Relaxed crystal structures

LaAsS3 (Pna21), relaxed in r2SCANh:
{"group": "Pna2_1", "cell": {"a": 7.512, "b": 6.65, "c": 9.589}, "sites": [["La", "4a", 0.1116, 0.0405, 0], ["As", "4a", 0.0415, 0.5391, 0.2124], ["S", "4a", 0.0332, 0.3566, 0.4959], ["S", "4a", 0.1681, 0.8198, 0.3021], ["S", "4a", 0.203, 0.8523, 0.6819]]}

LaAsS3 (P21/m), relaxed in r2SCANh:
{"group": "P2_1/m", "cell": {"a": 5.413, "b": 6.42, "c": 6.966, "beta": 103.72}, "sites": [["La", "2e", 0.3264, 0.25, 0.7035], ["As", "2e", 0.2041, 0.25, 0.1405], ["S", "2e", 0.615, 0.25, 0.1281], ["S", "4f", 0.1993, -0.0168, 0.3413]]}

LaPSe3 (P21/m), relaxed in r2SCANh:
{"group": "P2_1/m", "cell": {"a": 5.565, "b": 6.646, "c": 6.911, "beta": 103.56}, "sites": [["La", "2e", 0.1998, 0.25, 0.2722], ["P", "2e", 0.4188, 0.25, 0.8729], ["Se", "2e", 0.8229, 0.25, 0.8625], ["Se", "4f", 0.2896, 0.5109, 0.6679]]}

ScSbS3 (Pnma), relaxed in r2SCANh:
{"group": "Pnma", "cell": {"a": 9.463, "b": 3.755, "c": 13.347}, "sites": [["Sc", "4c", 0.1512, 0.25, 0.0399], ["Sb", "4c", 0.0461, 0.25, 0.6522], ["S", "4c", 0.1658, 0.25, 0.4855], ["S", "4c", 0.2955, 0.25, 0.21], ["S", "4c", 0.9968, 0.25, 0.8874]]}

AcPSe3 (P21/m), relaxed in r2SCANh:
{"group": "P2_1/m", "cell": {"a": 5.687, "b": 6.745, "c": 7.102, "beta": 103.7}, "sites": [["Ac", "2e", 0.1997, 0.25, 0.2713], ["P", "2e", 0.4205, 0.25, 0.868], ["Se", "2e", 0.8164, 0.25, 0.8569], ["Se", "4f", 0.2897, 0.5087, 0.6706]]}

LaSbS3 (P21/m), relaxed in r2SCANh:
{"group": "P2_1/m", "cell": {"a": 5.476, "b": 6.67, "c": 7.047, "beta": 105.61}, "sites": [["La", "2e", 0.1786, 0.25, 0.3023], ["Sb", "2e", 0.4152, 0.25, 0.8823], ["S", "2e", 0.8578, 0.25, 0.89], ["S", "4f", 0.298, 0.5214, 0.6516]]}

SmSbS3 (P21/c), relaxed in r2SCAN:
{"group": "P2_1/c", "cell": {"a": 7.29, "b": 6.755, "c": 10.318, "beta": 107.07}, "sites": [["Sm", "4e", 0.1984, 0.2252, 0.1644], ["Sb", "4e", 0.3868, 0.7183, 0.463], ["S", "4e", 0.1249, 0.0251, 0.8781], ["S", "4e", 0.1969, 0.0161, 0.439], ["S", "4e", 0.4156, 0.6332, 0.7032]]}

LaBiS3 (P21/c), relaxed in r2SCAN:
{"group": "P2_1/c", "cell": {"a": 8.128, "b": 7.07, "c": 9.987, "beta": 106}, "sites": [["La", "4e", 0.1937, 0.2079, 0.176], ["Bi", "4e", 0.3825, 0.7301, 0.4412], ["S", "4e", 0.1218, 0.0017, 0.8724], ["S", "4e", 0.2266, 0.0444, 0.4539], ["S", "4e", 0.4555, 0.5885, 0.698]]}

LaSbS3 (P21/c), relaxed in r2SCANh:
{"group": "P2_1/c", "cell": {"a": 7.28, "b": 6.832, "c": 10.646, "beta": 106.6}, "sites": [["La", "4e", 0.1968, 0.2301, 0.1588], ["Sb", "4e", 0.385, 0.7196, 0.4635], ["S", "4e", 0.1347, 0.0266, 0.8834], ["S", "4e", 0.1862, 0.0061, 0.4274], ["S", "4e", 0.4054, 0.6523, 0.6926]]}

AcSbSe3 (P21/c), relaxed in r2SCANh:
{"group": "P2_1/c", "cell": {"a": 7.655, "b": 7.212, "c": 11.44, "beta": 106.72}, "sites": [["Ac", "4e", 0.1986, 0.2374, 0.1578], ["Sb", "4e", 0.3865, 0.7158, 0.4673], ["Se", "4e", 0.1359, 0.0304, 0.885], ["Se", "4e", 0.191, 0.0075, 0.4236], ["Se", "4e", 0.394, 0.6612, 0.69]]}

ScAsS3 (Pnma), relaxed in r2SCAN:
{"group": "Pnma", "cell": {"a": 7.258, "b": 9.453, "c": 6.176}, "sites": [["Sc", "4b", 0, 0, 0.5], ["As", "4c", 0.0039, 0.25, 0.9797], ["S", "4c", 0.0722, 0.25, 0.3393], ["S", "8d", 0.1823, 0.0705, 0.844]]}

LuBiS3 (Pnma), relaxed in r2SCAN:
{"group": "Pnma", "cell": {"a": 7.346, "b": 9.863, "c": 6.679}, "sites": [["Lu", "4b", 0, 0, 0.5], ["Bi", "4c", 0.9566, 0.25, 0.9821], ["S", "4c", 0.0565, 0.25, 0.3568], ["S", "8d", 0.1823, 0.0652, 0.8312]]}
